Relaxed structures from a DFT study of interstitial H in amorphous InGaZnO4 of low density (5.24 g/cm³)

They can include metastable forms and reference structures, such as a clean host or a free molecule. Learned potentials proposed many of the starting structures, and made any amorphous part.

A periodic cell (Ga24HIn24O96Zn24, charge -1), relaxed in r2SCAN:
169
Lattice="13.1922 0 0 0 13.1922 0 0 0 13.1922" pbc="T T T"
O 3.641 1.825 0.051
Ga 8.206 0.734 0.434
O 11.509 2.7 0.39
O 9.978 6.694 0.356
O 6.063 8.265 0.395
O 12.299 11.73 0.44
O 2.684 12.619 0.508
In 11.569 0.502 0.572
Zn 12.95 3.989 0.78
O 7.19 5.425 0.891
O 0.489 0.833 1.016
Ga 9.903 3.325 1.118
O 12.914 5.943 1.234
O 8.489 2.239 1.445
O 1.414 9.832 1.428
Zn 7.192 11.157 1.414
In 0.997 11.887 1.554
O 5.355 12.117 1.636
Zn 4.415 6.255 1.697
O 3.285 4.618 1.771
O 8.338 12.675 1.779
O 2.7 7.322 1.917
In 4.071 0.567 1.954
In 10.905 6.471 2.2
Zn 1.02 2.148 2.337
Zn 5.892 8.593 2.309
O 10.305 4.461 2.497
In 1.519 5.717 2.537
O 10.935 0.427 2.599
Ga 7.432 5.889 2.621
O 4.243 9.586 2.625
Ga 2.522 8.981 2.693
O 0.46 3.9 2.817
O 5.458 1.95 2.886
O 7.191 9.898 2.892
O 2.769 1.849 2.967
Zn 7.327 2.4 2.968
Zn 4.073 3.34 3.042
O 5.759 6.705 3.003
O 8.902 6.931 3.118
O 0.103 11.935 3.41
O 3.094 12.361 3.422
Ga 9.241 13.144 3.353
O 7.243 4.28 3.521
O 11.947 7.561 3.645
In 4.859 11.248 3.681
Ga 12.261 0.17 3.875
Zn 8.335 8.7 3.938
O 0.359 1.467 4.164
O 1.66 9.3 4.25
O 8.635 1.465 4.257
Zn 10.054 4.617 4.397
O 6.114 12.777 4.359
O 1.413 6.384 4.52
O 9.173 11.726 4.547
O 4.17 4.348 4.639
Zn 11.482 9.056 4.635
In 2.262 0.54 4.744
Zn 4.936 6.071 4.782
Zn 5.454 1.28 4.904
In 0.048 3.422 4.946
O 11.887 5.002 4.908
Zn 0.782 10.856 4.926
Ga 12.835 6.545 4.95
Ga 7.168 4.165 5.338
O 9.726 9.104 5.322
O 11.302 0.143 5.384
O 4.201 7.713 5.373
O 7.221 8.082 5.415
In 7.314 11.53 5.529
O 5.517 10.436 5.559
O 3.727 1.607 5.717
O 8.867 4.782 5.786
O 12.244 10.309 5.815
Zn 10.662 11.551 5.847
O 6.705 2.504 5.907
In 2.228 8.033 5.867
Ga 5.612 8.672 6.007
Ga 8.242 1.484 6.093
Ga 3.474 3.426 6.072
O 1.381 12.335 6.066
O 1.672 3.745 6.191
O 6.298 5.56 6.176
Zn 8.071 6.545 6.202
O 13.14 7.386 6.583
O 12.4 2.77 6.793
O 7.675 13.121 6.843
H 1.889 9.469 6.897
Ga 9.336 9.039 7.11
In 11.38 1.099 7.209
O 9.469 2.19 7.337
O 8.011 10.376 7.412
Zn 12.504 9.138 7.497
O 4.372 3.84 7.585
O 8.975 7.331 7.697
O 10.447 12.432 7.738
Zn 0.653 3.409 7.855
Zn 6.01 4.797 7.945
O 2.59 6.934 7.883
O 5.593 8.544 7.894
Ga 1.197 12.165 7.854
Ga 0.824 6.626 8.129
O 10.691 9.618 8.245
Zn 8.516 12.287 8.305
O 13.085 0.233 8.503
O 0.294 10.664 8.58
Ga 9.195 3.414 8.722
Ga 6.835 9.642 8.698
O 7.755 4.579 8.764
O 2.726 12.517 8.786
O 0.173 5.113 8.888
In 4.164 7.608 9.143
O 1.812 2.773 9.245
O 13.069 7.853 9.178
In 11.624 11.54 9.185
In 3.724 3.831 9.515
O 10.304 4.792 9.504
O 5.027 5.655 9.485
In 8.772 6.379 9.534
O 6.069 11.069 9.525
O 3.106 9.42 9.635
Zn 2.695 1.03 9.685
In 4.041 11.274 9.752
Zn 11.883 6.206 9.896
O 7.952 8.798 9.885
O 4.375 1.891 9.961
In 1.091 9.229 10.113
Zn 9.864 9.277 10.12
O 9.544 2.281 10.208
O 8.545 12.493 10.184
Ga 13.001 0.948 10.262
O 12.461 2.663 10.478
O 10.421 7.352 10.607
O 11.482 13.15 10.634
Ga 9.71 0.55 10.824
In 0.822 4.029 10.816
O 11.36 10.318 10.804
O 2.699 4.815 11.044
O 5.343 7.936 10.967
O 1.37 0.669 11.196
Zn 6.849 12.121 11.155
In 10.85 3.665 11.291
O 7.752 6.335 11.421
O 4.619 12.521 11.351
In 5.766 5.669 11.469
O 12.438 5.271 11.628
In 5.203 1.596 11.78
O 0.848 10.468 11.792
O 1.44 7.794 11.89
In 7.214 8.913 11.931
O 5.232 3.731 11.97
O 6.92 0.645 12.349
O 9.179 9.319 12.309
Ga 10.418 8.03 12.387
Ga 12.244 10.406 12.387
Ga 4.503 8.036 12.624
O 9.784 0.585 12.672
O 9.407 4.1 12.684
Zn 13.149 6.861 12.7
O 3.551 9.584 12.707
O 6.61 10.848 12.661
Ga 1.877 1.144 12.904
O 1.296 3.194 12.911
In 3.335 4.074 12.928
O 4.285 6.227 12.925
Ga 1.74 9.267 12.926
Ga 8.541 5.68 12.965
O 12.049 8.612 12.976
In 4.478 11.403 13.109

A periodic cell (Ga24HIn24O96Zn24, charge -1), relaxed in HSE06:
169
Lattice="13.1922 0 0 0 13.1922 0 0 0 13.1922" pbc="T T T"
O 3.643 1.816 0.057
O 9.993 6.661 0.332
Ga 8.214 0.745 0.427
O 11.518 2.683 0.446
O 6.055 8.285 0.366
O 12.29 11.733 0.418
O 2.674 12.62 0.524
In 11.562 0.502 0.594
Zn 12.957 3.979 0.799
O 7.207 5.426 0.875
O 0.483 0.829 1.012
Ga 9.912 3.327 1.123
O 12.918 5.938 1.242
O 8.494 2.247 1.436
O 1.42 9.841 1.413
Zn 7.191 11.174 1.411
In 0.969 11.883 1.52
O 5.341 12.118 1.625
Zn 4.392 6.264 1.681
O 3.276 4.621 1.764
O 8.345 12.688 1.772
O 2.683 7.321 1.936
In 4.072 0.56 1.972
In 10.88 6.468 2.188
Zn 1.029 2.132 2.348
Zn 5.886 8.598 2.284
O 10.297 4.47 2.5
In 1.512 5.716 2.543
O 10.945 0.393 2.612
Ga 7.427 5.891 2.601
O 4.244 9.589 2.637
Ga 2.524 8.99 2.683
O 0.479 3.893 2.831
O 5.457 1.948 2.89
O 7.183 9.899 2.875
O 2.775 1.838 2.97
Zn 7.328 2.409 2.958
Zn 4.065 3.34 3.047
O 5.753 6.705 2.978
O 8.887 6.948 3.072
O 0.138 11.944 3.395
Ga 9.241 13.134 3.354
O 7.24 4.291 3.514
O 3.151 12.377 3.46
O 11.907 7.513 3.663
In 4.884 11.241 3.68
Ga 12.28 0.156 3.878
Zn 8.311 8.69 3.933
O 0.376 1.453 4.176
O 1.686 9.304 4.248
O 8.648 1.46 4.252
Zn 10.086 4.595 4.412
O 6.127 12.769 4.362
O 1.393 6.392 4.515
O 4.154 4.362 4.639
Zn 11.443 9.027 4.631
O 9.167 11.729 4.56
In 2.278 0.526 4.754
Zn 4.956 6.08 4.777
Zn 5.456 1.275 4.903
O 11.91 4.954 4.931
Zn 0.781 10.849 4.922
In 0.077 3.398 4.956
Ga 12.82 6.515 4.962
Ga 7.181 4.169 5.328
O 9.699 9.082 5.335
O 11.333 0.124 5.39
O 4.2 7.709 5.408
O 7.194 8.054 5.399
In 7.315 11.548 5.545
O 5.539 10.437 5.554
O 3.725 1.615 5.71
O 8.869 4.799 5.769
In 2.223 8.013 5.843
O 12.235 10.288 5.782
Zn 10.668 11.545 5.849
O 6.726 2.507 5.889
Ga 5.612 8.68 6.016
Ga 8.254 1.486 6.084
Ga 3.478 3.43 6.07
O 1.395 12.325 6.072
O 1.68 3.752 6.198
O 6.298 5.537 6.182
Zn 8.056 6.545 6.224
O 13.104 7.348 6.594
O 12.425 2.738 6.792
O 7.684 13.133 6.845
H 1.78 9.399 6.898
Ga 9.329 9.037 7.122
In 11.395 1.084 7.201
O 9.49 2.182 7.324
O 8.015 10.381 7.417
Zn 12.527 9.144 7.478
O 4.365 3.82 7.594
O 8.916 7.35 7.739
O 10.464 12.427 7.745
Zn 0.655 3.423 7.861
O 2.591 6.948 7.895
O 5.598 8.566 7.901
Ga 1.198 12.18 7.859
Zn 6.007 4.773 7.951
Ga 0.828 6.634 8.127
O 10.702 9.608 8.231
Zn 8.528 12.301 8.306
O 13.095 0.245 8.505
O 0.293 10.68 8.588
Ga 9.204 3.392 8.713
O 7.769 4.553 8.747
Ga 6.831 9.67 8.707
O 2.73 12.528 8.784
O 0.191 5.123 8.897
In 4.175 7.614 9.128
O 13.087 7.864 9.181
In 11.63 11.536 9.19
O 1.806 2.776 9.259
In 3.704 3.834 9.509
O 10.314 4.782 9.487
O 5.015 5.648 9.488
In 8.783 6.331 9.534
O 6.052 11.11 9.49
O 3.116 9.432 9.629
Zn 2.711 1.035 9.707
In 4.039 11.286 9.739
Zn 11.898 6.221 9.899
O 7.94 8.878 9.925
O 4.377 1.922 9.999
In 1.114 9.227 10.103
Zn 9.864 9.259 10.096
O 9.562 2.283 10.204
O 8.528 12.537 10.181
Ga 13.008 0.951 10.264
O 12.471 2.66 10.519
O 10.402 7.347 10.602
O 11.484 13.157 10.609
Ga 9.721 0.555 10.826
In 0.825 4.027 10.828
O 11.297 10.353 10.814
O 5.34 7.937 10.946
O 2.702 4.786 11.057
Zn 6.825 12.155 11.139
O 1.37 0.674 11.204
In 10.856 3.679 11.268
O 4.603 12.519 11.344
O 7.748 6.273 11.387
In 5.748 5.676 11.466
O 12.445 5.274 11.616
In 5.213 1.638 11.805
O 0.821 10.456 11.772
O 1.439 7.806 11.892
In 7.212 8.963 11.943
O 5.24 3.752 12.025
O 6.913 0.672 12.356
Ga 10.401 8.022 12.388
O 9.16 9.295 12.379
Ga 12.221 10.4 12.373
Ga 4.503 8.054 12.594
O 6.599 10.878 12.649
O 9.796 0.588 12.673
O 9.441 4.09 12.679
Zn 13.151 6.865 12.711
O 3.55 9.6 12.703
Ga 1.879 1.143 12.911
O 1.304 3.193 12.921
In 3.333 4.066 12.937
Ga 8.546 5.658 12.94
O 4.278 6.253 12.909
Ga 1.739 9.283 12.911
O 12.034 8.61 12.954
In 4.469 11.422 13.099

A periodic cell (Ga24HIn24O96Zn24, charge +1), relaxed in r2SCAN:
169
Lattice="13.1922 0 0 0 13.1922 0 0 0 13.1922" pbc="T T T"
O 3.653 1.832 0.062
O 10.074 6.731 0.127
O 11.472 2.699 0.331
Ga 8.226 0.707 0.417
O 5.901 8.26 0.453
O 12.346 11.745 0.477
O 2.689 12.626 0.533
In 11.591 0.505 0.62
Zn 12.935 3.943 0.786
O 7.227 5.506 0.81
O 0.502 0.849 1.042
Ga 9.868 3.351 1.078
O 12.906 5.933 1.171
O 8.489 2.229 1.412
Zn 7.191 11.153 1.433
O 1.396 9.827 1.509
In 1.038 11.913 1.619
Zn 4.416 6.244 1.708
O 5.36 12.13 1.665
O 3.28 4.602 1.761
O 8.352 12.664 1.776
In 4.092 0.589 1.977
O 2.708 7.326 1.983
In 10.903 6.551 2.05
Zn 1.051 2.134 2.378
O 10.308 4.537 2.4
In 1.504 5.67 2.429
Zn 5.867 8.596 2.372
O 10.954 0.424 2.63
Ga 7.475 5.909 2.56
O 4.228 9.608 2.679
O 0.41 3.875 2.782
Ga 2.523 8.983 2.767
O 5.481 1.979 2.906
O 7.174 9.905 2.91
O 2.797 1.856 3.006
Zn 7.356 2.393 2.968
O 5.792 6.679 2.977
O 8.937 7.001 2.991
Zn 4.083 3.359 3.067
O 0.094 11.912 3.441
O 3.074 12.351 3.424
Ga 9.258 13.112 3.355
O 7.354 4.303 3.494
O 11.931 7.572 3.592
In 4.866 11.271 3.716
Ga 12.276 0.167 3.911
Zn 8.341 8.714 3.938
O 0.388 1.45 4.203
O 8.652 1.436 4.25
Zn 10.067 4.69 4.298
O 1.346 6.241 4.423
O 1.781 9.245 4.447
O 6.114 12.8 4.4
O 9.186 11.682 4.55
O 4.17 4.403 4.642
Zn 11.392 9.026 4.622
In 2.291 0.522 4.785
Zn 5.106 6.058 4.769
Zn 5.482 1.323 4.928
O 11.873 4.991 4.947
Ga 12.787 6.537 4.884
Zn 0.764 10.826 4.918
In 0.055 3.426 4.953
Ga 7.285 4.178 5.324
O 7.17 8.009 5.316
O 11.312 0.107 5.414
O 4.285 7.67 5.417
O 9.691 9 5.42
O 5.543 10.449 5.592
In 7.328 11.555 5.554
O 3.744 1.629 5.734
In 2.291 7.642 5.691
O 8.955 4.865 5.758
O 12.243 10.258 5.776
O 6.777 2.531 5.904
Zn 10.673 11.523 5.855
Ga 5.662 8.695 6.041
Ga 8.29 1.474 6.09
Ga 3.486 3.452 6.063
O 1.444 12.248 6.081
O 1.688 3.806 6.182
O 6.372 5.521 6.198
Zn 8.102 6.589 6.197
O 0.108 7.42 6.495
O 12.45 2.714 6.792
O 7.723 13.13 6.88
In 11.432 1.044 7.242
Ga 9.379 9.05 7.239
O 9.529 2.152 7.341
Zn 12.534 9.084 7.428
O 8.06 10.396 7.454
O 4.358 3.868 7.592
Zn 0.716 3.331 7.835
O 2.578 7.125 7.78
O 8.79 7.395 7.808
O 10.49 12.345 7.773
Zn 6.039 4.733 7.934
O 5.674 8.594 7.932
Ga 1.196 12.147 7.867
Ga 0.861 6.6 8.1
O 10.824 9.47 8.284
Zn 8.567 12.261 8.312
O 13.117 0.207 8.491
O 0.345 10.572 8.554
Ga 9.227 3.329 8.739
O 7.777 4.474 8.776
O 0.235 5.07 8.818
Ga 6.843 9.761 8.757
O 2.713 12.506 8.803
In 4.236 7.612 9.11
O 1.853 2.743 9.25
O 13.104 7.778 9.185
In 11.621 11.333 9.192
O 6.04 11.256 9.434
In 3.773 3.799 9.541
O 10.318 4.761 9.54
O 5.067 5.669 9.467
In 8.759 6.264 9.501
O 3.138 9.402 9.578
Zn 2.723 1.011 9.703
Zn 11.939 6.061 9.823
H 10.641 8.235 9.821
In 4.018 11.284 9.773
O 4.415 1.854 9.966
In 1.156 9.14 10.131
O 7.93 9.203 10.11
O 9.581 2.192 10.214
Ga 13.028 0.872 10.258
O 8.664 12.295 10.273
O 10.486 7.477 10.44
O 12.471 2.595 10.456
O 11.534 13.027 10.605
Ga 9.801 0.482 10.84
In 0.848 3.954 10.805
O 2.7 4.811 11.016
O 5.286 7.912 11.012
O 11.132 10.328 10.959
Zn 9.187 10.495 10.959
O 1.391 0.646 11.211
Zn 6.692 12.137 11.168
In 10.887 3.586 11.33
O 7.765 6.42 11.363
O 4.59 12.497 11.405
In 5.759 5.689 11.484
O 12.45 5.238 11.566
In 5.219 1.606 11.803
O 0.815 10.441 11.754
O 5.227 3.742 11.929
O 1.465 7.79 11.935
In 7.089 8.836 12.037
O 6.965 0.639 12.29
Ga 10.416 8.207 12.261
Ga 12.254 10.456 12.41
O 9.377 4.099 12.625
Zn 13.124 6.834 12.635
Ga 4.36 8.005 12.641
O 9.056 9.357 12.573
O 9.821 0.494 12.68
O 3.477 9.597 12.701
O 6.587 10.84 12.681
Ga 1.888 1.136 12.917
O 1.293 3.186 12.894
In 3.33 4.072 12.913
Ga 8.592 5.721 12.89
O 4.242 6.19 12.934
O 12.06 8.635 12.931
Ga 1.672 9.284 12.982
In 4.449 11.375 13.171

A periodic cell (Ga24HIn24O96Zn24, charge +1), relaxed in HSE06:
169
Lattice="13.1922 0 0 0 13.1922 0 0 0 13.1922" pbc="T T T"
O 3.657 1.822 0.062
O 10.056 6.736 0.137
Ga 8.23 0.715 0.408
O 11.47 2.692 0.354
O 5.902 8.264 0.431
O 12.33 11.752 0.457
In 11.582 0.511 0.633
O 2.676 12.627 0.551
Zn 12.938 3.937 0.798
O 7.242 5.499 0.814
O 0.492 0.848 1.033
Ga 9.873 3.357 1.081
O 12.905 5.93 1.181
O 8.493 2.235 1.399
Zn 7.183 11.167 1.436
O 1.4 9.833 1.502
In 1.004 11.908 1.579
Zn 4.403 6.248 1.695
O 5.339 12.119 1.654
O 3.275 4.605 1.755
O 8.354 12.676 1.768
In 4.093 0.576 1.996
O 2.693 7.325 1.99
In 10.884 6.541 2.053
Zn 1.059 2.121 2.384
O 10.31 4.535 2.407
In 1.503 5.668 2.431
Zn 5.861 8.596 2.355
O 10.963 0.4 2.636
Ga 7.473 5.904 2.558
O 4.227 9.6 2.711
O 0.429 3.87 2.788
Ga 2.522 8.985 2.764
O 5.481 1.968 2.905
O 7.177 9.894 2.892
O 2.802 1.845 3.002
Zn 7.357 2.4 2.957
O 5.789 6.675 2.964
O 8.93 6.998 2.98
Zn 4.081 3.353 3.066
O 0.13 11.926 3.425
Ga 9.257 13.107 3.353
O 7.349 4.304 3.496
O 3.128 12.368 3.462
O 11.902 7.538 3.606
In 4.882 11.263 3.721
Ga 12.293 0.159 3.909
Zn 8.325 8.699 3.941
O 0.401 1.444 4.208
O 8.663 1.431 4.248
Zn 10.103 4.672 4.319
O 1.349 6.253 4.416
O 1.788 9.239 4.446
O 6.126 12.786 4.4
O 4.17 4.4 4.642
Zn 11.369 9.009 4.621
O 9.181 11.691 4.558
In 2.301 0.516 4.791
Zn 5.116 6.057 4.769
Zn 5.486 1.311 4.927
Ga 12.794 6.525 4.886
Zn 0.77 10.827 4.913
In 0.077 3.411 4.957
O 11.905 4.969 4.958
Ga 7.296 4.173 5.321
O 7.162 7.99 5.324
O 11.341 0.096 5.414
O 4.287 7.659 5.441
O 9.678 8.996 5.433
O 5.57 10.444 5.585
In 7.332 11.568 5.564
O 3.743 1.629 5.726
O 8.957 4.865 5.749
In 2.296 7.642 5.681
O 12.244 10.246 5.751
O 6.795 2.525 5.893
Zn 10.68 11.521 5.852
Ga 5.663 8.693 6.041
Ga 8.301 1.472 6.085
Ga 3.491 3.448 6.058
O 1.45 12.25 6.083
O 1.696 3.799 6.18
O 6.377 5.501 6.202
Zn 8.099 6.58 6.218
O 0.108 7.417 6.489
O 12.46 2.702 6.783
O 7.731 13.134 6.88
In 11.446 1.039 7.228
O 9.542 2.141 7.341
Ga 9.371 9.042 7.25
Zn 12.534 9.098 7.421
O 8.063 10.396 7.463
O 4.354 3.848 7.596
Zn 0.709 3.352 7.835
O 2.575 7.148 7.774
O 8.785 7.391 7.832
O 10.505 12.35 7.773
Zn 6.033 4.72 7.938
O 5.663 8.612 7.934
Ga 1.196 12.165 7.867
Ga 0.862 6.621 8.095
O 10.824 9.479 8.273
Zn 8.582 12.265 8.308
O 13.128 0.232 8.484
O 0.34 10.594 8.559
Ga 9.229 3.312 8.74
O 7.784 4.457 8.771
O 0.251 5.092 8.818
Ga 6.832 9.78 8.754
O 2.714 12.514 8.8
In 4.236 7.623 9.098
O 13.116 7.799 9.179
In 11.619 11.331 9.187
O 1.838 2.745 9.258
O 6.02 11.274 9.413
In 3.741 3.801 9.521
O 10.32 4.751 9.536
O 5.039 5.67 9.464
In 8.762 6.233 9.5
O 3.134 9.406 9.591
Zn 2.734 1.014 9.722
Zn 11.947 6.052 9.819
H 10.634 8.223 9.835
In 4.011 11.287 9.754
O 4.409 1.889 10.006
In 1.157 9.148 10.133
O 7.898 9.235 10.122
O 9.587 2.193 10.22
Ga 13.031 0.877 10.254
O 8.662 12.31 10.274
O 10.479 7.468 10.447
O 12.475 2.594 10.487
O 11.534 13.033 10.576
Ga 9.81 0.482 10.839
In 0.85 3.943 10.824
O 2.705 4.774 11.03
O 5.281 7.913 10.999
O 11.122 10.348 10.951
Zn 9.18 10.503 10.96
O 1.387 0.656 11.216
Zn 6.666 12.157 11.157
In 10.889 3.59 11.322
O 7.754 6.376 11.342
O 4.568 12.481 11.391
In 5.737 5.694 11.469
O 12.458 5.232 11.559
In 5.234 1.654 11.825
O 0.803 10.433 11.754
O 1.45 7.801 11.934
O 5.249 3.763 11.994
In 7.072 8.869 12.034
O 6.952 0.655 12.295
Ga 10.396 8.2 12.267
Ga 12.242 10.452 12.4
O 9.408 4.112 12.628
Zn 13.118 6.835 12.646
Ga 4.364 8.013 12.624
O 9.041 9.351 12.563
O 9.828 0.495 12.678
O 3.479 9.6 12.719
O 6.573 10.856 12.671
Ga 1.891 1.136 12.921
O 1.303 3.185 12.905
In 3.336 4.063 12.922
Ga 8.584 5.715 12.88
O 4.235 6.206 12.918
O 12.039 8.64 12.92
Ga 1.674 9.286 12.978
In 4.435 11.391 13.156

A periodic cell (Ga24HIn24O96Zn24, charge +1), relaxed in r2SCAN:
169
Lattice="13.1922 0 0 0 13.1922 0 0 0 13.1922" pbc="T T T"
O 3.686 1.823 0.035
O 10.008 6.723 0.226
O 11.462 2.692 0.335
Ga 8.224 0.707 0.413
O 5.957 8.253 0.47
O 12.297 11.705 0.451
O 2.699 12.627 0.499
In 11.583 0.489 0.606
Zn 12.906 4.013 0.708
O 7.213 5.445 0.866
O 0.488 0.84 1.001
Ga 9.862 3.345 1.109
O 12.931 5.973 1.177
O 8.489 2.209 1.437
Zn 7.193 11.133 1.433
O 1.395 9.822 1.52
In 1.005 11.909 1.512
O 5.362 12.111 1.647
Zn 4.426 6.233 1.718
O 3.279 4.606 1.765
O 8.343 12.654 1.763
In 4.094 0.578 1.959
O 2.714 7.328 1.997
In 10.909 6.532 2.071
Zn 0.997 2.178 2.326
O 10.33 4.511 2.435
Zn 5.885 8.586 2.387
In 1.505 5.685 2.457
O 10.943 0.427 2.613
Ga 7.464 5.878 2.602
O 4.248 9.58 2.743
O 0.396 3.917 2.79
Ga 2.535 8.984 2.777
O 2.756 1.859 2.925
O 5.454 1.968 2.92
O 7.193 9.896 2.929
Zn 7.332 2.384 2.977
O 5.784 6.676 3.003
Zn 4.057 3.349 3.08
O 8.938 6.933 3.075
Ga 9.243 13.123 3.334
O 0.177 12.055 3.378
O 3.125 12.375 3.439
O 7.327 4.275 3.536
O 11.93 7.639 3.545
In 4.887 11.276 3.721
Ga 12.275 0.234 3.894
Zn 8.328 8.663 3.959
O 0.367 1.536 4.193
O 8.628 1.424 4.253
Zn 10.035 4.734 4.32
O 6.135 12.796 4.413
O 1.306 6.316 4.453
Zn 11.312 9.136 4.469
O 1.796 9.273 4.462
O 9.195 11.678 4.516
O 4.095 4.442 4.626
In 2.269 0.583 4.711
Zn 5.102 6.055 4.787
Zn 0.85 10.918 4.788
Zn 5.455 1.307 4.94
Ga 12.742 6.632 4.876
In 0.037 3.502 4.955
O 11.851 5.077 4.959
O 7.146 7.976 5.332
O 11.296 0.209 5.392
Ga 7.281 4.15 5.366
O 9.702 8.959 5.403
O 4.263 7.623 5.54
O 12.228 10.433 5.501
In 7.351 11.518 5.541
O 5.554 10.439 5.606
O 3.705 1.684 5.699
In 2.27 7.677 5.74
O 8.943 4.842 5.798
Zn 10.647 11.632 5.83
O 6.752 2.502 5.929
O 1.45 12.31 6.026
Ga 8.267 1.447 6.091
Ga 3.449 3.499 6.07
Ga 5.655 8.686 6.06
O 1.656 3.899 6.212
O 6.359 5.503 6.211
Zn 8.094 6.574 6.243
O 0.03 7.543 6.513
O 12.429 2.783 6.805
O 7.735 13.087 6.875
Zn 12.64 9.391 7.074
In 11.408 1.111 7.238
Ga 9.474 9.009 7.239
O 9.482 2.147 7.351
O 8.138 10.354 7.45
O 4.334 3.906 7.595
O 10.501 12.383 7.748
O 8.849 7.379 7.814
Ga 1.246 12.216 7.808
Zn 0.666 3.444 7.857
O 2.403 7.305 7.899
O 5.668 8.606 7.948
Zn 6.024 4.766 7.964
Ga 0.687 6.717 8.117
O 11.014 9.511 8.115
Zn 8.572 12.229 8.315
O 0.43 10.593 8.444
O 13.11 0.189 8.485
Ga 6.893 9.735 8.735
Ga 9.151 3.298 8.77
O 7.746 4.51 8.826
O 2.75 12.574 8.755
O 0.134 5.193 8.871
In 4.213 7.67 9.14
In 11.686 11.384 9.128
O 1.817 2.803 9.239
H 12.123 8.331 9.171
O 13.006 7.918 9.353
O 6.137 11.278 9.385
In 3.752 3.838 9.547
O 5.003 5.715 9.462
O 10.28 4.612 9.571
In 8.829 6.294 9.565
O 3.204 9.515 9.585
Zn 2.703 1.069 9.68
In 4.122 11.389 9.676
O 4.401 1.884 9.939
Zn 11.808 5.89 9.979
O 7.946 9.127 10.082
In 1.24 9.296 10.132
O 9.512 2.105 10.221
Ga 13.027 0.865 10.257
O 8.712 12.195 10.269
O 12.453 2.578 10.444
O 10.487 7.199 10.54
O 11.548 13.014 10.61
Ga 9.794 0.409 10.84
Zn 9.306 10.338 10.837
O 11.245 10.303 10.838
In 0.843 3.908 10.866
O 5.29 7.941 11.022
O 2.679 4.803 11.053
O 1.407 0.673 11.189
Zn 6.778 12.104 11.171
In 10.822 3.461 11.36
O 7.728 6.422 11.415
O 4.652 12.515 11.368
In 5.744 5.703 11.462
O 12.483 5.122 11.707
In 5.24 1.604 11.76
O 0.834 10.482 11.804
O 5.226 3.748 11.891
O 1.479 7.83 11.87
In 7.154 8.809 12.044
Ga 10.433 8.044 12.178
O 6.986 0.636 12.265
Ga 12.229 10.401 12.382
O 9.144 9.302 12.5
Zn 13.155 6.848 12.617
O 9.82 0.488 12.677
O 9.351 4.076 12.654
Ga 4.41 8.019 12.668
O 6.609 10.816 12.673
O 3.495 9.589 12.762
Ga 1.905 1.149 12.908
O 1.315 3.154 12.929
In 3.356 4.064 12.928
Ga 8.56 5.698 12.928
O 4.257 6.202 12.943
O 12.055 8.587 12.881
Ga 1.688 9.27 12.993
In 4.474 11.388 13.124
